Relaxed surfaces of Mn3PtN (Pm-3m)

Miller indices refer to the conventional cell with roughly a = 4.0 Å. A slab's termination, or an adsorbate's site, needn't be the most stable one. Unless it was free, the lattice is the bulk crystal's, which may come from another functional.

A (100) slab (12 Mn, 4 N and 4 Pt atoms, net moment 1.2 μB), relaxed in r2SCAN with the first 10 atoms held:
20
Lattice="4.0309 0 0 0 4.0309 0 0 0 27.9503" pbc="T T F"
Pt 0 0 11.048
Mn 2.015 2.015 11.054
Mn 2.015 0 12.947
Mn 0 2.015 12.947
N 2.015 2.015 12.995
Pt 0 0 14.955
Mn 2.015 2.015 14.962
Mn 2.015 0 16.855
Mn 0 2.015 16.855
N 2.015 2.015 16.903
Mn 2.015 2.015 6.928
Pt 0 0 7.248
Mn 2.015 0 9.005
Mn 0 2.015 9.005
N 2.015 2.015 9.113
Pt 0 0 18.868
Mn 2.015 2.015 18.871
Mn 2.015 0 20.678
Mn 0 2.015 20.678
N 2.015 2.015 20.835

A (100) slab (12 Mn, 4 N and 4 Pt atoms, net moment 0.7 μB), relaxed in r2SCAN with the first 10 atoms held:
20
Lattice="4.0309 0 0 0 4.0309 0 0 0 28.0173" pbc="T T F"
Mn 2.015 0 11.048
Mn 0 2.015 11.048
N 2.015 2.015 11.096
Pt 0 0 13.056
Mn 2.015 2.015 13.062
Mn 2.015 0 14.955
Mn 0 2.015 14.955
N 2.015 2.015 15.003
Pt 0 0 16.963
Mn 2.015 2.015 16.97
N 2.015 2.015 7.125
Mn 2.015 0 7.198
Mn 0 2.015 7.198
Pt 0 0 9.123
Mn 2.015 2.015 9.149
Mn 2.015 0 18.909
Mn 0 2.015 18.909
N 2.015 2.015 18.891
Pt 0 0 20.708
Mn 2.015 2.015 21.063

A (110) slab (24 Mn, 8 N and 8 Pt atoms), relaxed in r2SCAN:
40
Lattice="5.7006 0 0 0 7.8152 0 0 0 25.6811" pbc="T T F"
Mn 1.92 2.657 7.43
Mn 3.786 6.564 7.43
Mn 5.697 0.748 8.49
N 0.124 2.701 8.53
Mn 0.01 4.656 8.489
N 5.584 6.609 8.53
Pt 2.855 0.719 8.754
Pt 2.852 4.627 8.753
Mn 4.263 2.655 9.831
Mn 1.444 6.562 9.831
Mn 1.356 2.635 10.091
Mn 4.352 6.542 10.091
Mn 2.859 0.735 11.439
Pt 5.697 0.736 11.418
N 2.872 2.68 11.417
Pt 0.01 4.644 11.418
Mn 2.848 4.642 11.439
N 2.835 6.587 11.417
Mn 4.358 2.638 12.764
Mn 1.349 6.546 12.764
Mn 1.508 2.638 12.918
Mn 4.199 6.546 12.918
Mn 0.009 0.735 14.242
Mn 5.698 4.642 14.242
Pt 2.847 0.736 14.263
N 0.022 2.68 14.264
Pt 2.86 4.644 14.263
N 5.686 6.587 14.264
Mn 4.206 2.635 15.591
Mn 1.502 6.542 15.59
Mn 1.413 2.655 15.85
Mn 4.295 6.562 15.85
Pt 0.005 0.719 16.927
Pt 0.002 4.627 16.928
Mn 2.847 0.748 17.191
N 2.974 2.701 17.151
Mn 2.86 4.656 17.192
N 2.734 6.609 17.151
Mn 4.77 2.657 18.251
Mn 0.936 6.564 18.251

A (310) slab (54 Mn, 18 N and 18 Pt atoms), relaxed in r2SCAN:
90
Lattice="7.8152 0 0 0 12.7468 0 0 0 25.7522" pbc="T T F"
Mn 2.766 6.329 7.101
Mn 2.74 0.776 7.384
N 2.794 11.529 7.714
N 6.717 11.404 7.808
Mn 0.809 11.613 7.779
Mn 4.798 11.622 7.817
Pt 0.776 5.048 8.028
Pt 4.749 5.024 8.009
Mn 6.652 3.048 8.286
Mn 2.751 3.345 8.289
Mn 2.725 9.657 8.439
Mn 6.642 9.64 8.555
N 2.794 7.696 8.889
Mn 0.84 7.607 8.986
Mn 4.774 7.595 9.012
Pt 0.873 1.361 9.114
Pt 4.668 1.367 9.091
N 6.708 7.707 9.06
Mn 6.666 5.768 9.638
Mn 6.65 12.297 9.555
Mn 2.72 12.106 9.688
Mn 2.745 5.798 9.794
Pt 0.837 10.203 10.311
Pt 4.719 10.212 10.301
Mn 0.822 3.848 10.352
N 2.771 3.885 10.41
Mn 4.749 3.867 10.356
N 6.678 3.885 10.393
Mn 2.733 8.315 10.926
Mn 2.747 1.966 10.956
Mn 6.627 1.975 10.962
Mn 6.644 8.265 10.971
Mn 4.744 0.026 11.543
N 6.684 0.045 11.547
Mn 0.829 0.043 11.554
N 2.772 0.029 11.582
Pt 4.722 6.432 11.642
Pt 0.835 6.426 11.653
Mn 2.731 10.859 12.211
Mn 6.646 10.861 12.162
Mn 2.718 4.502 12.287
Mn 6.634 4.526 12.258
Pt 0.827 2.581 12.876
Pt 4.735 2.592 12.87
Mn 0.837 8.963 12.874
N 2.778 8.955 12.868
Mn 4.744 8.957 12.872
N 6.686 8.964 12.878
Mn 2.727 0.646 13.488
Mn 6.626 0.67 13.458
Mn 6.639 7.06 13.535
Mn 2.739 7.058 13.584
Pt 0.815 11.487 14.104
Pt 4.742 11.493 14.093
Mn 0.836 5.146 14.203
N 2.776 5.127 14.199
Mn 4.737 5.129 14.192
N 6.679 5.143 14.163
Mn 2.719 3.197 14.783
Mn 6.655 3.207 14.79
Mn 6.64 9.605 14.82
Mn 2.736 9.654 14.775
N 6.679 1.288 15.336
Mn 0.841 1.305 15.39
N 2.771 1.287 15.353
Mn 4.73 1.324 15.394
Pt 0.811 7.707 15.445
Pt 4.744 7.717 15.435
Mn 6.653 12.121 15.952
Mn 6.628 5.813 16.058
Mn 2.758 12.152 16.108
Mn 2.743 5.622 16.19
Pt 4.78 3.811 16.632
Pt 0.76 3.805 16.655
N 2.8 10.212 16.686
Mn 0.866 10.324 16.734
Mn 4.748 10.313 16.76
N 6.701 10.224 16.857
Mn 2.735 8.279 17.191
Mn 6.633 8.263 17.306
Mn 6.659 1.828 17.456
Mn 2.745 2.124 17.459
Pt 0.841 0.148 17.737
Pt 4.684 0.125 17.717
Mn 0.891 6.298 17.929
N 2.809 6.515 17.938
Mn 4.717 6.307 17.966
N 6.702 6.39 18.032
Mn 6.648 4.397 18.363
Mn 6.674 11.591 18.645

A (111) slab (30 Mn, 10 N and 10 Pt atoms, net moment 0.9 μB), relaxed in r2SCAN with the first 12 atoms held:
50
Lattice="5.7006 0 0 0 9.6734 0 0 0 25.7939" pbc="T T F"
N 0 3.068 11.746
N 2.85 7.905 11.746
Mn 1.425 2.19 12.869
Mn 4.275 2.19 12.869
Mn 0 4.657 12.904
Pt 2.85 4.652 12.901
Mn 1.425 7.026 12.869
Mn 4.275 7.026 12.869
Pt 0 9.489 12.901
Mn 2.85 9.494 12.904
N 2.85 1.389 14.048
N 0 6.225 14.048
N 0 6.399 7.314
Mn 1.378 5.559 8.219
Mn 4.322 5.559 8.219
Mn 1.499 0.744 8.29
Mn 4.201 0.744 8.29
Mn 2.85 3.074 8.271
Mn 0 7.973 8.256
Pt 0 3.094 8.439
Pt 2.85 8.004 8.453
N 2.85 4.744 9.378
N 0 9.576 9.415
Mn 0 1.488 10.586
Pt 2.85 1.485 10.648
Mn 1.437 3.881 10.558
Mn 4.264 3.881 10.558
Pt 0 6.318 10.63
Mn 2.85 6.327 10.568
Mn 1.408 8.706 10.567
Mn 4.292 8.706 10.567
Mn 1.419 0.508 15.178
Mn 4.282 0.508 15.178
Pt 0 2.969 15.162
Mn 2.85 3.001 15.221
Mn 1.43 5.34 15.188
Mn 4.271 5.34 15.188
Mn 0 7.834 15.207
Pt 2.85 7.808 15.186
N 2.85 4.532 16.421
N 0 9.384 16.39
Pt 2.85 1.273 17.329
Pt 0 6.209 17.346
Mn 0 1.342 17.534
Mn 1.37 3.641 17.496
Mn 4.33 3.641 17.496
Mn 2.85 6.263 17.491
Mn 1.502 8.499 17.463
Mn 4.199 8.499 17.463
N 0 2.922 18.48
